Relaxed structures: P63/mmc Nb2GaC(0001) on P42/mnm TaO2(110)

12 cells of Nb2GaC(0001) on 5 of TaO2(110), with [1-210] along [1-1-2]; the film is strained by +2.1% and −3.7% in the plane and +0.8% along its normal. The learned potential PET-MAD placed the film on the substrate, for up to three pairs of terminations. DFT then relaxed up to 6 Å on each side of the interface, with the rest of the substrate held and the rest of the film rigid, and the same atoms of each slab alone.

The strained slab of P63/mmc Nb2GaC(0001) alone (24 C, 24 Ga and 48 Nb atoms), relaxed in r2SCAN+rVV10:
96
Lattice="-5.7068 6.9976 0 -8.5602 -6.9976 0 0 0 25.6" pbc="T T F"
Nb -8.811 -3.542 7.086
Nb -5.72 -2.958 7.086
Nb -10.713 -1.209 7.086
Nb -7.622 -0.626 7.086
Nb -4.531 -0.043 7.086
Nb -1.44 0.54 7.086
Nb -12.616 1.124 7.086
Nb -9.524 1.707 7.086
Nb -6.433 2.29 7.086
Nb -3.342 2.873 7.086
Nb -8.335 4.622 7.086
Nb -5.244 5.205 7.086
C -8.573 -5.29 8.259
C -10.476 -2.958 8.259
C -7.384 -2.375 8.259
C -4.293 -1.792 8.259
C -12.378 -0.625 8.259
C -9.287 -0.042 8.259
C -6.196 0.541 8.259
C -3.104 1.124 8.259
C -11.189 2.29 8.259
C -8.098 2.873 8.259
C -5.006 3.457 8.259
C -6.909 5.789 8.259
Nb -10.239 -4.708 9.514
Nb -7.148 -4.124 9.514
Nb -12.141 -2.375 9.514
Nb -9.05 -1.792 9.514
Nb -5.959 -1.209 9.514
Nb -2.868 -0.626 9.514
Nb -14.043 -0.043 9.514
Nb -10.952 0.541 9.514
Nb -7.861 1.124 9.514
Nb -4.77 1.707 9.514
Nb -9.763 3.456 9.514
Nb -6.672 4.039 9.514
Ga -8.854 -3.575 11.708
Ga -5.763 -2.992 11.708
Ga -10.757 -1.242 11.708
Ga -7.665 -0.659 11.708
Ga -4.574 -0.076 11.708
Ga -1.483 0.507 11.708
Ga -12.659 1.09 11.708
Ga -9.568 1.673 11.708
Ga -6.476 2.257 11.708
Ga -3.385 2.84 11.708
Ga -8.379 4.589 11.708
Ga -5.288 5.172 11.708
Nb -10.256 -4.72 13.883
Nb -7.164 -4.137 13.883
Nb -12.158 -2.387 13.883
Nb -9.067 -1.804 13.883
Nb -5.975 -1.221 13.883
Nb -2.884 -0.638 13.883
Nb -14.06 -0.055 13.883
Nb -10.969 0.528 13.883
Nb -7.878 1.111 13.883
Nb -4.787 1.695 13.883
Nb -9.78 3.444 13.883
Nb -6.689 4.027 13.883
C -8.582 -5.295 15.124
C -10.484 -2.963 15.124
C -7.393 -2.379 15.124
C -4.302 -1.796 15.124
C -12.386 -0.63 15.124
C -9.295 -0.047 15.124
C -6.204 0.536 15.124
C -3.113 1.119 15.124
C -11.197 2.286 15.124
C -8.106 2.869 15.124
C -5.015 3.452 15.124
C -6.917 5.784 15.124
Nb -8.808 -3.538 16.359
Nb -5.717 -2.954 16.359
Nb -10.711 -1.205 16.359
Nb -7.619 -0.622 16.359
Nb -4.528 -0.039 16.359
Nb -1.437 0.544 16.359
Nb -12.613 1.127 16.359
Nb -9.522 1.711 16.359
Nb -6.431 2.294 16.359
Nb -3.339 2.877 16.359
Nb -8.333 4.626 16.359
Nb -5.242 5.209 16.359
Ga -10.214 -4.691 18.476
Ga -7.123 -4.108 18.476
Ga -12.117 -2.359 18.476
Ga -9.026 -1.776 18.476
Ga -5.934 -1.192 18.476
Ga -2.843 -0.609 18.476
Ga -14.019 -0.026 18.476
Ga -10.928 0.557 18.476
Ga -7.837 1.14 18.476
Ga -4.745 1.723 18.476
Ga -9.739 3.473 18.476
Ga -6.648 4.056 18.476
